Relaxed crystal structures

Li2AgO2 (C2/m), relaxed in r2SCAN:
{"group": "C2/m", "cell": {"a": 6.208, "b": 3.017, "c": 5.668, "beta": 101.56}, "sites": [["Li", "4i", 0.3269, 0, 0.365], ["Ag", "2a", 0, 0, 0], ["O", "4i", 0.3849, 0, 0.7227]]}

Li2AgO2 (C2/m), relaxed in HSE06:
{"group": "C2/m", "cell": {"a": 6.24, "b": 3.016, "c": 5.627, "beta": 101.93}, "sites": [["Li", "4i", 0.3271, 0, 0.3662], ["Ag", "2a", 0, 0, 0], ["O", "4i", 0.3866, 0, 0.725]]}

Cu2BeO3 (I-4m2), relaxed in r2SCAN:
{"group": "I-4m2", "cell": {"a": 2.827, "c": 14.105}, "sites": [["Be", "2d", 0, 0.5, 0.75], ["Cu", "4f", 0, 0.5, 0.0934], ["O", "2a", 0, 0, 0], ["O", "4e", 0, 0, 0.1874]]}

Li2Ag2O3 (I-4m2), relaxed in r2SCAN:
{"group": "I-4m2", "cell": {"a": 3.249, "c": 15.631}, "sites": [["Li", "2c", 0, 0.5, 0.25], ["Li", "2d", 0, 0.5, 0.75], ["Ag", "4f", 0, 0.5, 0.0895], ["O", "2a", 0, 0, 0], ["O", "4e", 0, 0, 0.1834]]}

Cu2ZnO3 (I-4m2), relaxed in r2SCAN:
{"group": "I-4m2", "cell": {"a": 2.973, "c": 15.201}, "sites": [["Zn", "2d", 0, 0.5, 0.75], ["Cu", "4f", 0, 0.5, 0.0835], ["O", "2a", 0, 0, 0], ["O", "4e", 0, 0, 0.1673]]}

SrCu2O3 (Cmmm), relaxed in r2SCAN:
{"group": "Cmmm", "cell": {"a": 3.924, "b": 11.563, "c": 3.498}, "sites": [["Sr", "2c", 0.5, 0, 0.5], ["Cu", "4i", 0, 0.1653, 0], ["O", "2a", 0, 0, 0], ["O", "4i", 0, 0.3298, 0]]}

CuZnO2 (P-4m2), relaxed in r2SCAN:
{"group": "P-4m2", "cell": {"a": 3.009, "c": 10.033}, "sites": [["Zn", "2g", 0, 0.5, 0.6242], ["Cu", "2g", 0, 0.5, 0.1255], ["O", "1a", 0, 0, 0], ["O", "2e", 0, 0, 0.2527], ["O", "1c", 0.5, 0.5, 0.5]]}

CuZnO2 (P42/mmc), relaxed in r2SCAN:
{"group": "P4_2/mmc", "cell": {"a": 3.018, "c": 9.991}, "sites": [["Zn", "2e", 0, 0, 0.25], ["Cu", "2b", 0.5, 0.5, 0], ["O", "4i", 0, 0.5, 0.1264]]}

CuZnO2 (C2/m), relaxed in r2SCAN:
{"group": "C2/m", "cell": {"a": 5.549, "b": 2.864, "c": 5.788, "beta": 119.47}, "sites": [["Cu", "2a", 0, 0, 0], ["Zn", "2d", 0, 0.5, 0.5], ["O", "4i", 0.3171, 0, 0.7354]]}
